Relaxed structures from a DFT study of an N vacancy near the interface of pseudomorphic Al0.25Ga0.75N on GaN(0001)

They can include metastable forms and reference structures, such as a clean host or a free molecule. Learned potentials proposed many of the starting structures, and made any amorphous part.

A periodic cell (Al20Ga140N159, net moment 1 μB), relaxed in HSE06:
319
Lattice="12.7344 0 0 0 11.0283 0 0 0 25.7721" pbc="T T T"
N 6.438 7.397 0.608
N 0.008 1.838 0.716
N 3.189 1.849 0.671
N 9.557 1.848 0.668
N 6.364 1.863 0.723
N 1.59 4.595 0.713
N 4.78 4.641 0.745
N 7.957 4.6 0.71
N 11.148 4.598 0.713
N 3.225 7.34 0.742
N 0.02 7.354 0.669
N 9.576 7.365 0.704
N 1.613 10.101 0.723
N 4.777 10.115 0.712
N 7.978 10.134 0.705
N 11.154 10.113 0.712
Ga 1.605 0.919 1.34
Ga 4.771 0.928 1.339
Ga 7.965 0.943 1.337
Ga 11.141 0.925 1.336
Ga 3.185 3.684 1.341
Ga 9.55 3.679 1.335
Ga 1.604 6.433 1.34
Ga 7.981 6.446 1.315
Ga 11.163 6.44 1.335
Ga 0.01 9.185 1.338
Ga 6.386 9.21 1.316
Ga 9.559 9.2 1.343
Ga 0.001 3.675 1.351
Ga 6.357 3.703 1.368
Ga 4.883 6.5 1.373
Ga 3.202 9.175 1.369
N 1.592 0.885 3.298
N 4.76 0.909 3.296
N 7.939 0.944 3.295
N 11.129 0.917 3.293
N 3.146 3.65 3.292
N 6.294 3.737 3.323
N 9.526 3.677 3.292
N 12.713 3.659 3.303
N 1.562 6.412 3.291
N 7.962 6.433 3.272
N 11.134 6.431 3.292
N 3.205 9.1 3.324
N 6.37 9.206 3.272
N 9.545 9.198 3.296
N 12.731 9.179 3.295
Ga 6.321 7.333 3.805
Ga 3.171 1.82 3.939
Ga 9.54 1.842 3.934
Ga 12.73 1.819 3.931
Ga 6.335 1.864 3.932
Ga 1.566 4.579 3.935
Ga 7.931 4.602 3.927
Ga 11.123 4.591 3.928
Ga 12.722 7.346 3.937
Ga 9.542 7.358 3.925
Ga 1.603 10.066 3.935
Ga 4.77 10.091 3.929
Ga 7.954 10.123 3.925
Ga 11.141 10.108 3.929
Ga 4.66 4.671 3.977
Ga 3.202 7.215 3.973
N 6.326 7.331 5.807
N 3.17 1.829 5.893
N 6.354 1.834 5.886
N 9.539 1.833 5.889
N 12.724 1.828 5.887
N 1.575 4.585 5.893
N 4.758 4.578 5.929
N 7.944 4.589 5.882
N 11.127 4.589 5.886
N 3.162 7.346 5.926
N 9.533 7.349 5.88
N 12.719 7.344 5.892
N 1.582 10.098 5.889
N 4.762 10.104 5.884
N 7.946 10.103 5.88
N 11.134 10.103 5.886
Ga 1.579 0.908 6.524
Ga 4.765 0.912 6.524
Ga 7.945 0.913 6.519
Ga 11.131 0.912 6.523
Ga 3.16 3.663 6.539
Ga 6.357 3.667 6.528
Ga 9.536 3.673 6.521
Ga 12.717 3.667 6.525
Ga 1.569 6.42 6.538
Ga 4.758 6.423 6.531
Ga 7.929 6.432 6.492
Ga 11.123 6.427 6.522
Ga 3.173 9.186 6.529
Ga 6.351 9.17 6.492
Ga 9.539 9.186 6.518
Ga 12.723 9.182 6.526
N 1.58 0.912 8.48
N 4.766 0.913 8.48
N 7.947 0.913 8.475
N 11.132 0.914 8.479
N 3.168 3.668 8.491
N 6.359 3.67 8.486
N 9.538 3.672 8.477
N 12.721 3.67 8.483
N 1.577 6.425 8.49
N 4.767 6.429 8.484
N 7.941 6.432 8.457
N 11.128 6.428 8.477
N 3.174 9.187 8.487
N 6.357 9.178 8.457
N 9.541 9.186 8.476
N 12.724 9.185 8.481
Ga 3.173 1.829 9.118
Ga 6.358 1.831 9.117
Ga 9.539 1.833 9.111
Ga 12.723 1.831 9.117
Ga 1.578 4.588 9.124
Ga 4.764 4.589 9.116
Ga 7.949 4.596 9.11
Ga 11.129 4.591 9.116
Ga 3.172 7.346 9.116
Ga 6.357 7.348 9.113
Ga 9.534 7.346 9.107
Ga 12.72 7.347 9.117
Ga 1.581 10.104 9.119
Ga 4.771 10.102 9.111
Ga 7.945 10.102 9.106
Ga 11.133 10.105 9.115
N 3.176 1.833 11.071
N 6.36 1.832 11.074
N 9.543 1.835 11.066
N 12.727 1.831 11.074
N 1.585 4.592 11.079
N 4.765 4.593 11.074
N 7.954 4.596 11.069
N 11.132 4.593 11.073
N 3.176 7.346 11.074
N 6.361 7.35 11.066
N 9.541 7.346 11.066
N 12.725 7.349 11.07
N 1.582 10.107 11.076
N 4.773 10.106 11.07
N 7.948 10.106 11.066
N 11.137 10.107 11.072
Ga 1.586 0.917 11.714
Ga 4.767 0.915 11.711
Ga 7.954 0.916 11.709
Ga 11.133 0.917 11.711
Ga 3.177 3.67 11.712
Ga 6.361 3.674 11.697
Ga 9.542 3.671 11.709
Ga 12.725 3.672 11.702
Ga 1.582 6.431 11.713
Ga 4.77 6.431 11.71
Ga 7.95 6.432 11.711
Ga 11.135 6.431 11.71
Ga 3.178 9.187 11.699
Ga 6.361 9.185 11.711
Ga 9.542 9.186 11.695
Ga 12.726 9.185 11.712
N 6.363 3.675 13.647
N 3.18 9.189 13.648
N 9.546 9.189 13.645
N 1.618 0.935 13.674
N 4.741 0.935 13.672
N 7.985 0.935 13.67
N 11.108 0.935 13.672
N 3.18 3.64 13.673
N 9.546 3.64 13.671
N 12.729 3.675 13.65
N 1.558 6.449 13.673
N 4.802 6.45 13.672
N 7.925 6.45 13.671
N 11.168 6.45 13.671
N 6.363 9.155 13.671
N 12.73 9.155 13.673
Al 3.18 1.837 14.275
Ga 6.364 1.839 14.287
Al 9.547 1.837 14.273
Ga 12.73 1.839 14.29
Ga 1.586 4.593 14.289
Ga 4.774 4.593 14.288
Ga 7.954 4.593 14.288
Ga 11.14 4.594 14.289
Ga 3.18 7.353 14.288
Al 6.364 7.352 14.274
Ga 9.547 7.354 14.288
Al 12.73 7.351 14.275
Ga 1.59 10.107 14.289
Ga 4.77 10.107 14.289
Ga 7.957 10.107 14.288
Ga 11.137 10.107 14.287
N 3.183 1.839 16.171
N 9.551 1.839 16.169
N 0 1.874 16.247
N 6.367 1.875 16.244
N 1.561 4.579 16.246
N 4.805 4.579 16.245
N 7.928 4.579 16.245
N 11.173 4.579 16.245
N 0 7.353 16.17
N 3.183 7.389 16.245
N 6.367 7.354 16.17
N 9.551 7.389 16.245
N 1.622 10.093 16.246
N 4.745 10.093 16.246
N 7.989 10.093 16.244
N 11.112 10.093 16.244
Ga 1.599 0.924 16.85
Ga 4.768 0.925 16.849
Ga 7.966 0.926 16.847
Ga 11.135 0.925 16.849
Al 0 3.678 16.846
Ga 3.183 3.669 16.849
Al 6.367 3.678 16.843
Ga 9.551 3.669 16.848
Ga 1.585 6.439 16.849
Ga 4.782 6.439 16.848
Ga 7.952 6.439 16.848
Ga 11.15 6.439 16.848
Ga 0 9.183 16.849
Al 3.183 9.192 16.845
Ga 6.367 9.184 16.848
Al 9.551 9.192 16.843
N 0.004 3.68 18.739
N 6.369 3.68 18.736
N 3.186 9.194 18.737
N 9.555 9.195 18.735
N 1.628 0.941 18.808
N 4.745 0.943 18.806
N 7.994 0.943 18.805
N 11.113 0.941 18.806
N 3.186 3.642 18.807
N 9.554 3.642 18.805
N 1.563 6.455 18.807
N 4.811 6.456 18.806
N 7.93 6.455 18.805
N 11.18 6.455 18.806
N 0.004 9.156 18.807
N 6.37 9.158 18.806
Ga 0.004 1.849 19.412
Al 3.187 1.843 19.412
Al 9.554 1.842 19.409
Ga 6.37 1.851 19.41
Ga 1.589 4.595 19.413
Ga 4.785 4.595 19.41
Ga 7.955 4.593 19.408
Ga 11.153 4.595 19.41
Al 0.005 7.356 19.41
Ga 3.187 7.364 19.41
Al 6.371 7.357 19.407
Ga 9.556 7.364 19.407
Ga 1.603 10.109 19.412
Ga 4.77 10.11 19.409
Ga 7.97 10.111 19.407
Ga 11.14 10.109 19.41
N 3.189 1.846 21.303
N 9.557 1.844 21.299
N 0.011 7.357 21.301
N 6.376 7.36 21.297
N 0.007 1.88 21.37
N 6.372 1.883 21.369
N 1.567 4.582 21.373
N 4.813 4.583 21.368
N 7.932 4.579 21.366
N 11.182 4.581 21.368
N 3.191 7.395 21.368
N 9.562 7.396 21.364
N 1.632 10.095 21.371
N 4.746 10.098 21.367
N 8 10.1 21.364
N 11.119 10.096 21.368
Ga 1.606 0.928 21.976
Ga 4.773 0.93 21.974
Ga 7.972 0.933 21.972
Ga 11.141 0.929 21.972
Al 0.006 3.681 21.975
Ga 3.192 3.675 21.978
Al 6.371 3.684 21.976
Ga 9.557 3.673 21.971
Ga 1.595 6.444 21.977
Ga 4.79 6.444 21.967
Ga 7.964 6.441 21.96
Ga 11.16 6.443 21.971
Ga 0.008 9.187 21.974
Al 3.191 9.194 21.976
Ga 6.374 9.194 21.961
Al 9.559 9.197 21.969
N 1.636 0.943 23.934
N 4.748 0.948 23.932
N 11.115 0.945 23.93
N 7.998 0.954 23.929
N 3.197 3.649 23.939
N 9.558 3.644 23.928
N 0.008 3.68 23.868
N 6.367 3.689 23.872
N 1.576 6.46 23.937
N 4.827 6.465 23.924
N 7.946 6.456 23.912
N 11.192 6.459 23.927
N 0.011 9.157 23.932
N 3.194 9.19 23.873
N 6.378 9.172 23.913
N 9.56 9.2 23.862
Ga 0.008 1.846 24.534
Al 3.192 1.847 24.545
Al 9.558 1.847 24.541
Ga 6.371 1.857 24.538
Ga 1.594 4.598 24.535
Ga 4.788 4.616 24.547
Ga 7.961 4.6 24.528
Ga 11.154 4.599 24.531
Al 0.015 7.358 24.542
Ga 3.208 7.358 24.545
Al 6.394 7.371 24.501
Ga 9.566 7.365 24.523
Ga 1.609 10.108 24.539
Ga 4.779 10.115 24.53
Ga 7.974 10.121 24.524
Ga 11.148 10.113 24.531

A periodic cell (Al20Ga140N159, charge -1), relaxed in HSE06:
319
Lattice="12.7344 0 0 0 11.0283 0 0 0 25.7721" pbc="T T T"
N 6.503 7.436 0.549
N 0.017 1.837 0.72
N 3.195 1.853 0.674
N 6.365 1.879 0.731
N 9.565 1.858 0.669
N 1.594 4.595 0.717
N 7.959 4.606 0.709
N 11.154 4.601 0.715
N 0.036 7.356 0.669
N 9.603 7.374 0.696
N 1.63 10.096 0.732
N 4.784 10.118 0.712
N 11.167 10.118 0.712
N 7.997 10.158 0.699
N 4.784 4.673 0.758
N 3.256 7.33 0.754
Ga 4.775 0.929 1.348
Ga 11.145 0.929 1.341
Ga 7.967 0.96 1.345
Ga 9.55 3.688 1.341
Ga 11.178 6.445 1.341
Ga 7.999 6.46 1.304
Ga 0.022 9.184 1.345
Ga 6.406 9.222 1.306
Ga 9.568 9.208 1.343
Ga 1.617 0.914 1.351
Ga 0.007 3.676 1.358
Ga 3.198 3.694 1.358
Ga 6.344 3.727 1.393
Ga 1.626 6.435 1.355
Ga 3.22 9.153 1.395
Ga 4.974 6.556 1.46
N 1.585 0.855 3.306
N 4.754 0.899 3.303
N 11.122 0.916 3.297
N 7.932 0.966 3.3
N 3.107 3.608 3.297
N 12.692 3.643 3.308
N 9.511 3.681 3.296
N 6.246 3.77 3.344
N 1.516 6.395 3.295
N 7.992 6.437 3.258
N 11.127 6.431 3.295
N 3.216 9.041 3.346
N 6.392 9.238 3.259
N 9.549 9.207 3.294
N 12.729 9.173 3.3
Ga 6.278 7.314 3.659
Ga 3.161 1.802 3.942
Ga 9.533 1.85 3.935
Ga 12.729 1.804 3.932
Ga 6.314 1.889 3.931
Ga 1.548 4.565 3.934
Ga 7.903 4.615 3.92
Ga 11.109 4.591 3.928
Ga 12.713 7.339 3.94
Ga 9.537 7.362 3.921
Ga 1.621 10.028 3.938
Ga 4.771 10.067 3.923
Ga 7.953 10.136 3.92
Ga 11.143 10.107 3.929
Ga 4.545 4.754 4.014
Ga 3.224 7.068 4.011
N 6.3 7.318 5.757
N 3.159 1.815 5.903
N 6.347 1.827 5.89
N 9.532 1.831 5.893
N 12.715 1.821 5.893
N 1.561 4.576 5.902
N 7.932 4.585 5.883
N 11.116 4.585 5.889
N 9.521 7.347 5.881
N 12.703 7.338 5.901
N 1.573 10.09 5.896
N 4.754 10.097 5.886
N 7.941 10.099 5.88
N 11.127 10.1 5.89
N 4.743 4.553 5.977
N 3.134 7.344 5.973
Ga 1.571 0.897 6.523
Ga 4.759 0.902 6.519
Ga 7.934 0.907 6.513
Ga 11.122 0.909 6.521
Ga 3.148 3.65 6.549
Ga 6.344 3.661 6.527
Ga 9.521 3.673 6.516
Ga 12.706 3.661 6.524
Ga 1.554 6.413 6.548
Ga 4.745 6.415 6.519
Ga 7.899 6.436 6.462
Ga 11.107 6.423 6.52
Ga 6.341 9.145 6.461
Ga 3.164 9.177 6.529
Ga 9.53 9.182 6.513
Ga 12.717 9.175 6.525
N 7.93 6.43 8.446
N 6.351 9.17 8.446
N 1.571 0.906 8.486
N 4.761 0.908 8.483
N 7.941 0.908 8.476
N 11.123 0.909 8.482
N 3.154 3.659 8.507
N 6.355 3.663 8.496
N 9.53 3.669 8.479
N 12.71 3.663 8.488
N 1.562 6.416 8.506
N 4.761 6.425 8.491
N 11.117 6.423 8.481
N 3.167 9.187 8.498
N 9.534 9.182 8.476
N 12.716 9.18 8.487
Ga 3.166 1.82 9.118
Ga 6.352 1.826 9.114
Ga 9.53 1.83 9.106
Ga 12.716 1.826 9.115
Ga 1.567 4.581 9.128
Ga 4.757 4.585 9.106
Ga 7.94 4.596 9.102
Ga 11.119 4.587 9.113
Ga 3.165 7.341 9.108
Ga 6.349 7.344 9.105
Ga 9.521 7.341 9.096
Ga 12.709 7.343 9.118
Ga 1.574 10.099 9.119
Ga 4.768 10.095 9.103
Ga 7.935 10.095 9.094
Ga 11.125 10.101 9.112
N 3.172 1.827 11.076
N 6.356 1.828 11.076
N 9.538 1.833 11.066
N 12.721 1.829 11.077
N 1.578 4.588 11.087
N 4.76 4.589 11.074
N 7.95 4.595 11.068
N 11.127 4.59 11.075
N 3.17 7.343 11.075
N 6.356 7.347 11.066
N 9.535 7.343 11.063
N 12.718 7.347 11.075
N 1.576 10.104 11.08
N 4.77 10.102 11.069
N 7.943 10.103 11.062
N 11.131 10.105 11.073
Ga 1.581 0.913 11.712
Ga 4.764 0.911 11.707
Ga 7.949 0.912 11.703
Ga 11.127 0.915 11.707
Ga 3.173 3.666 11.708
Ga 6.356 3.672 11.691
Ga 9.536 3.67 11.704
Ga 12.719 3.669 11.701
Ga 1.577 6.429 11.709
Ga 4.765 6.428 11.703
Ga 7.944 6.43 11.706
Ga 11.128 6.429 11.706
Ga 3.174 9.184 11.693
Ga 6.357 9.182 11.706
Ga 9.536 9.184 11.689
Ga 12.721 9.183 11.71
N 6.362 3.674 13.644
N 3.178 9.189 13.646
N 9.544 9.188 13.642
N 1.615 0.935 13.675
N 4.74 0.933 13.672
N 7.984 0.933 13.668
N 11.106 0.934 13.671
N 3.178 3.639 13.673
N 9.544 3.639 13.669
N 12.726 3.673 13.652
N 1.555 6.449 13.673
N 4.8 6.449 13.669
N 7.923 6.449 13.67
N 11.165 6.449 13.671
N 6.362 9.154 13.67
N 12.728 9.154 13.673
Al 3.179 1.836 14.273
Ga 6.362 1.838 14.282
Al 9.545 1.836 14.27
Ga 12.728 1.838 14.289
Ga 1.585 4.592 14.286
Ga 4.772 4.593 14.283
Ga 7.952 4.593 14.283
Ga 11.137 4.593 14.286
Ga 3.179 7.352 14.284
Al 6.362 7.351 14.27
Ga 9.545 7.353 14.284
Al 12.729 7.35 14.272
Ga 1.589 10.106 14.286
Ga 4.769 10.106 14.285
Ga 7.956 10.107 14.284
Ga 11.135 10.107 14.284
N 3.184 1.84 16.169
N 9.552 1.84 16.166
N 0.001 1.875 16.246
N 6.368 1.875 16.24
N 1.562 4.579 16.244
N 4.806 4.58 16.241
N 7.929 4.579 16.241
N 11.174 4.579 16.244
N 0.001 7.354 16.168
N 3.184 7.389 16.242
N 6.368 7.354 16.166
N 9.552 7.39 16.242
N 1.623 10.094 16.244
N 4.746 10.094 16.243
N 7.991 10.095 16.241
N 11.114 10.094 16.242
Ga 1.601 0.925 16.85
Ga 4.769 0.927 16.847
Ga 7.967 0.927 16.845
Ga 11.136 0.925 16.848
Al 0.002 3.678 16.845
Ga 3.184 3.67 16.848
Al 6.368 3.678 16.84
Ga 9.552 3.67 16.846
Ga 1.586 6.439 16.847
Ga 4.784 6.439 16.845
Ga 7.953 6.439 16.845
Ga 11.152 6.439 16.846
Ga 0.002 9.184 16.848
Al 3.185 9.192 16.842
Ga 6.368 9.185 16.845
Al 9.553 9.194 16.841
N 0.009 3.681 18.737
N 6.372 3.682 18.731
N 3.189 9.196 18.733
N 9.56 9.198 18.731
N 1.632 0.943 18.807
N 4.748 0.946 18.803
N 7.998 0.947 18.8
N 11.118 0.944 18.804
N 3.189 3.645 18.804
N 9.559 3.644 18.801
N 1.568 6.456 18.803
N 4.816 6.458 18.8
N 7.936 6.457 18.8
N 11.186 6.457 18.802
N 0.009 9.158 18.804
N 6.374 9.161 18.801
Al 3.191 1.846 19.414
Al 9.559 1.845 19.409
Ga 0.009 1.852 19.414
Ga 6.373 1.854 19.412
Ga 1.594 4.598 19.416
Ga 4.789 4.597 19.41
Ga 7.959 4.594 19.406
Ga 11.158 4.597 19.411
Al 0.011 7.358 19.412
Ga 3.192 7.366 19.41
Al 6.376 7.359 19.404
Ga 9.562 7.367 19.404
Ga 1.608 10.111 19.415
Ga 4.773 10.114 19.408
Ga 7.976 10.115 19.404
Ga 11.146 10.112 19.411
N 9.565 1.848 21.296
N 3.195 1.851 21.303
N 0.021 7.361 21.299
N 6.384 7.365 21.289
N 0.014 1.883 21.37
N 6.377 1.888 21.367
N 1.574 4.586 21.373
N 4.819 4.587 21.363
N 7.937 4.579 21.358
N 11.189 4.585 21.366
N 3.199 7.399 21.363
N 9.573 7.402 21.356
N 1.64 10.099 21.37
N 4.75 10.104 21.36
N 8.01 10.108 21.356
N 11.128 10.101 21.366
Ga 1.614 0.931 21.983
Ga 4.779 0.935 21.98
Ga 7.977 0.939 21.975
Ga 11.148 0.933 21.977
Al 0.015 3.685 21.98
Ga 3.201 3.681 21.988
Al 6.375 3.69 21.981
Ga 9.563 3.677 21.975
Ga 1.606 6.448 21.986
Ga 4.798 6.448 21.97
Ga 7.975 6.443 21.953
Ga 11.17 6.447 21.973
Ga 0.017 9.19 21.98
Al 3.199 9.195 21.982
Ga 6.381 9.203 21.954
Al 9.566 9.202 21.968
N 1.645 0.944 23.937
N 4.755 0.955 23.932
N 8.004 0.966 23.927
N 11.123 0.95 23.93
N 9.566 3.65 23.926
N 0.017 3.683 23.87
N 3.208 3.657 23.943
N 6.371 3.698 23.873
N 1.592 6.465 23.94
N 4.844 6.474 23.914
N 7.966 6.457 23.892
N 11.207 6.463 23.924
N 0.023 9.161 23.933
N 3.205 9.189 23.873
N 6.387 9.19 23.893
N 9.57 9.207 23.857
Ga 0.018 1.849 24.543
Al 9.565 1.854 24.546
Ga 1.604 4.603 24.546
Ga 7.965 4.606 24.533
Ga 11.163 4.603 24.538
Al 0.03 7.36 24.549
Al 6.417 7.385 24.48
Ga 9.578 7.371 24.523
Ga 4.786 10.119 24.536
Ga 7.983 10.13 24.525
Ga 11.159 10.116 24.536
Al 3.2 1.855 24.554
Ga 6.375 1.869 24.55
Ga 4.798 4.636 24.574
Ga 3.231 7.357 24.572
Ga 1.625 10.108 24.552

A periodic cell (Al20Ga140N159, charge -1), relaxed in HSE06:
319
Lattice="12.7344 0 0 0 11.0283 0 0 0 25.7721" pbc="T T T"
N 3.051 7.437 0.589
N 9.532 1.836 0.675
N 3.183 1.876 0.686
N 6.354 1.857 0.719
N 12.717 1.86 0.714
N 1.585 4.606 0.709
N 7.95 4.596 0.717
N 11.132 4.601 0.715
N 6.294 7.331 0.706
N 9.512 7.358 0.713
N 12.68 7.372 0.65
N 4.761 10.12 0.712
N 7.922 10.097 0.732
N 11.112 10.117 0.712
N 1.554 10.158 0.698
N 4.768 4.672 0.759
Ga 4.763 0.93 1.348
Ga 11.127 0.929 1.341
Ga 1.59 0.96 1.344
Ga 9.54 3.671 1.345
Ga 11.114 6.446 1.341
Ga 1.539 6.459 1.302
Ga 3.142 9.229 1.318
Ga 12.714 9.202 1.329
Ga 7.941 0.915 1.351
Ga 3.204 3.721 1.381
Ga 6.35 3.7 1.371
Ga 12.732 3.694 1.354
Ga 7.911 6.436 1.354
Ga 6.328 9.148 1.382
Ga 9.525 9.19 1.358
Ga 4.587 6.556 1.459
N 4.791 0.9 3.303
N 7.967 0.855 3.306
N 11.156 0.916 3.297
N 1.62 0.966 3.299
N 6.441 3.61 3.306
N 9.591 3.642 3.3
N 0.037 3.684 3.304
N 3.302 3.767 3.337
N 1.553 6.438 3.256
N 8.027 6.396 3.295
N 11.158 6.431 3.295
N 6.331 9.04 3.338
N -0.001 9.204 3.286
N 3.155 9.241 3.266
N 9.554 9.175 3.308
Ga 3.269 7.315 3.655
Ga 0.015 1.849 3.931
Ga 6.387 1.801 3.939
Ga 9.553 1.806 3.935
Ga 3.234 1.89 3.935
Ga 1.647 4.616 3.92
Ga 8.003 4.566 3.934
Ga 11.171 4.592 3.928
Ga 9.568 7.338 3.937
Ga 0.01 7.363 3.923
Ga 7.925 10.027 3.937
Ga 1.592 10.137 3.92
Ga 4.779 10.068 3.922
Ga 11.141 10.107 3.929
Ga 5.003 4.754 4.017
Ga 6.321 7.066 4.015
N 3.248 7.318 5.755
N 0.017 1.83 5.891
N 3.201 1.827 5.892
N 6.389 1.815 5.901
N 9.567 1.822 5.894
N 1.617 4.585 5.882
N 7.988 4.576 5.903
N 11.166 4.585 5.889
N 0.028 7.347 5.882
N 9.58 7.337 5.899
N 1.607 10.099 5.879
N 4.795 10.097 5.885
N 7.975 10.091 5.896
N 11.156 10.1 5.89
N 4.804 4.552 5.979
N 6.414 7.345 5.976
Ga 1.613 0.907 6.513
Ga 4.79 0.902 6.519
Ga 7.977 0.897 6.523
Ga 11.161 0.908 6.521
Ga 6.401 3.649 6.549
Ga 0.027 3.673 6.516
Ga 3.203 3.661 6.528
Ga 9.577 3.662 6.524
Ga 1.65 6.436 6.462
Ga 4.802 6.415 6.518
Ga 7.995 6.413 6.548
Ga 11.175 6.423 6.519
Ga 3.207 9.145 6.46
Ga 0.018 9.182 6.512
Ga 6.384 9.178 6.529
Ga 9.566 9.175 6.525
N 1.619 6.43 8.445
N 3.197 9.17 8.447
N 1.607 0.908 8.476
N 4.788 0.908 8.483
N 7.977 0.906 8.486
N 11.16 0.909 8.482
N 0.018 3.669 8.48
N 3.192 3.663 8.493
N 6.394 3.658 8.51
N 9.573 3.664 8.486
N 4.787 6.425 8.489
N 7.987 6.416 8.507
N 11.165 6.423 8.481
N 0.014 9.182 8.474
N 6.382 9.187 8.495
N 9.567 9.18 8.489
Ga 0.018 1.829 9.108
Ga 3.196 1.828 9.111
Ga 6.382 1.819 9.12
Ga 9.567 1.827 9.113
Ga 1.61 4.596 9.101
Ga 4.79 4.585 9.106
Ga 7.983 4.581 9.128
Ga 11.161 4.587 9.112
Ga 0.027 7.342 9.094
Ga 3.2 7.342 9.106
Ga 6.383 7.343 9.105
Ga 9.574 7.341 9.12
Ga 1.611 10.095 9.094
Ga 4.782 10.095 9.102
Ga 7.972 10.099 9.119
Ga 11.16 10.101 9.111
N 0.011 1.83 11.071
N 3.193 1.831 11.07
N 6.377 1.824 11.081
N 9.562 1.831 11.072
N 1.603 4.595 11.068
N 4.784 4.589 11.073
N 7.975 4.588 11.087
N 11.152 4.59 11.074
N 0.014 7.346 11.058
N 3.192 7.345 11.07
N 6.379 7.345 11.069
N 9.565 7.344 11.08
N 1.601 10.103 11.062
N 4.783 10.102 11.069
N 7.968 10.104 11.08
N 11.156 10.105 11.073
Ga 1.603 0.912 11.703
Ga 4.781 0.911 11.707
Ga 7.971 0.913 11.712
Ga 11.152 0.915 11.707
Ga 0.012 3.672 11.693
Ga 3.192 3.67 11.702
Ga 6.375 3.668 11.697
Ga 9.564 3.667 11.713
Ga 1.6 6.43 11.706
Ga 4.787 6.428 11.702
Ga 7.967 6.429 11.709
Ga 11.159 6.429 11.706
Ga 0.012 9.181 11.7
Ga 3.191 9.184 11.694
Ga 6.374 9.181 11.704
Ga 9.562 9.185 11.699
N 0.004 3.674 13.645
N 6.37 3.673 13.649
N 3.186 9.188 13.646
N 9.555 9.188 13.649
N 1.625 0.933 13.668
N 4.748 0.933 13.671
N 7.993 0.934 13.675
N 11.116 0.934 13.671
N 3.186 3.639 13.668
N 9.556 3.638 13.675
N 1.565 6.449 13.67
N 4.808 6.449 13.669
N 7.933 6.449 13.673
N 11.178 6.449 13.67
N 0.004 9.153 13.666
N 6.37 9.154 13.67
Ga 0.003 1.838 14.284
Al 3.186 1.836 14.268
Ga 6.37 1.838 14.286
Al 9.554 1.836 14.275
Ga 1.593 4.592 14.283
Ga 4.779 4.593 14.283
Ga 7.96 4.592 14.286
Ga 11.148 4.593 14.286
Al 0.003 7.351 14.271
Ga 3.187 7.352 14.283
Al 6.37 7.351 14.27
Ga 9.554 7.352 14.285
Ga 1.596 10.106 14.283
Ga 4.776 10.106 14.285
Ga 7.963 10.106 14.286
Ga 11.145 10.106 14.284
N 3.181 1.84 16.165
N 9.548 1.84 16.171
N 6.365 1.875 16.244
N 12.731 1.875 16.241
N 1.558 4.579 16.241
N 4.803 4.58 16.241
N 7.926 4.579 16.244
N 11.169 4.58 16.243
N 3.18 7.39 16.241
N 6.364 7.354 16.166
N 9.547 7.389 16.243
N 12.73 7.354 16.166
N 1.618 10.095 16.241
N 4.742 10.094 16.242
N 7.986 10.094 16.244
N 11.108 10.094 16.242
Ga 1.596 0.927 16.845
Ga 4.765 0.926 16.846
Ga 7.962 0.925 16.85
Ga 11.132 0.925 16.848
Ga 3.181 3.67 16.844
Al 6.364 3.678 16.843
Ga 9.546 3.67 16.849
Al 12.73 3.678 16.841
Ga 1.58 6.439 16.844
Ga 4.779 6.439 16.845
Ga 7.948 6.439 16.847
Ga 11.145 6.439 16.846
Al 3.179 9.193 16.841
Ga 6.364 9.184 16.846
Al 9.546 9.192 16.843
Ga 12.73 9.185 16.844
N 6.359 3.682 18.735
N 12.723 3.681 18.732
N 3.174 9.198 18.732
N 9.539 9.195 18.735
N 1.615 0.947 18.8
N 4.734 0.946 18.802
N 7.981 0.943 18.806
N 11.1 0.944 18.804
N 3.175 3.644 18.799
N 9.54 3.644 18.806
N 1.547 6.457 18.8
N 4.798 6.458 18.801
N 7.915 6.456 18.803
N 11.161 6.457 18.802
N 6.358 9.158 18.801
N 12.723 9.16 18.799
Al 3.175 1.846 19.41
Al 9.539 1.844 19.413
Ga 6.358 1.854 19.416
Ga 12.724 1.852 19.411
Ga 1.576 4.594 19.406
Ga 4.773 4.597 19.41
Ga 7.941 4.598 19.416
Ga 11.138 4.597 19.411
Ga 3.172 7.367 19.405
Al 6.356 7.359 19.408
Ga 9.537 7.365 19.413
Al 12.72 7.359 19.402
Ga 1.586 10.115 19.404
Ga 4.761 10.114 19.407
Ga 7.954 10.111 19.414
Ga 11.123 10.111 19.411
N 9.534 1.846 21.3
N 3.172 1.851 21.297
N 6.35 7.362 21.293
N 12.709 7.364 21.286
N 6.354 1.888 21.373
N 12.718 1.885 21.365
N 1.546 4.579 21.358
N 4.794 4.587 21.363
N 7.91 4.586 21.373
N 11.158 4.585 21.366
N 3.163 7.403 21.358
N 9.528 7.398 21.369
N 1.603 10.108 21.356
N 4.733 10.104 21.36
N 7.972 10.099 21.37
N 11.09 10.1 21.366
Ga 1.587 0.94 21.975
Ga 4.753 0.935 21.98
Ga 7.949 0.93 21.983
Ga 11.119 0.933 21.977
Ga 3.174 3.681 21.982
Al 6.348 3.69 21.988
Ga 9.534 3.676 21.98
Al 12.719 3.686 21.974
Ga 1.557 6.442 21.953
Ga 4.765 6.448 21.97
Ga 7.927 6.448 21.986
Ga 11.128 6.447 21.973
Al 3.166 9.212 21.955
Ga 6.349 9.186 21.982
Al 9.53 9.199 21.98
Ga 12.717 9.193 21.968
N 3.161 9.233 23.833
N 7.972 0.944 23.937
N 11.091 0.95 23.93
N 1.613 0.967 23.928
N 4.724 0.955 23.933
N 9.531 3.643 23.932
N 3.177 3.66 23.935
N 6.339 3.697 23.88
N 12.716 3.688 23.864
N 1.511 6.456 23.892
N 4.773 6.474 23.913
N 7.887 6.465 23.94
N 11.143 6.463 23.923
N 6.342 9.152 23.936
N 9.524 9.201 23.87
N 12.713 9.167 23.919
Ga 6.348 1.861 24.546
Ga 12.717 1.859 24.537
Ga 1.573 4.606 24.533
Ga 7.934 4.602 24.546
Ga 11.129 4.603 24.537
Ga 3.131 7.39 24.467
Ga 9.518 7.366 24.54
Al 12.703 7.365 24.53
Ga 1.575 10.131 24.525
Ga 4.752 10.12 24.537
Ga 11.114 10.116 24.536
Al 9.53 1.844 24.551
Al 3.173 1.864 24.558
Ga 4.76 4.636 24.575
Al 6.318 7.353 24.576
Ga 7.933 10.108 24.553
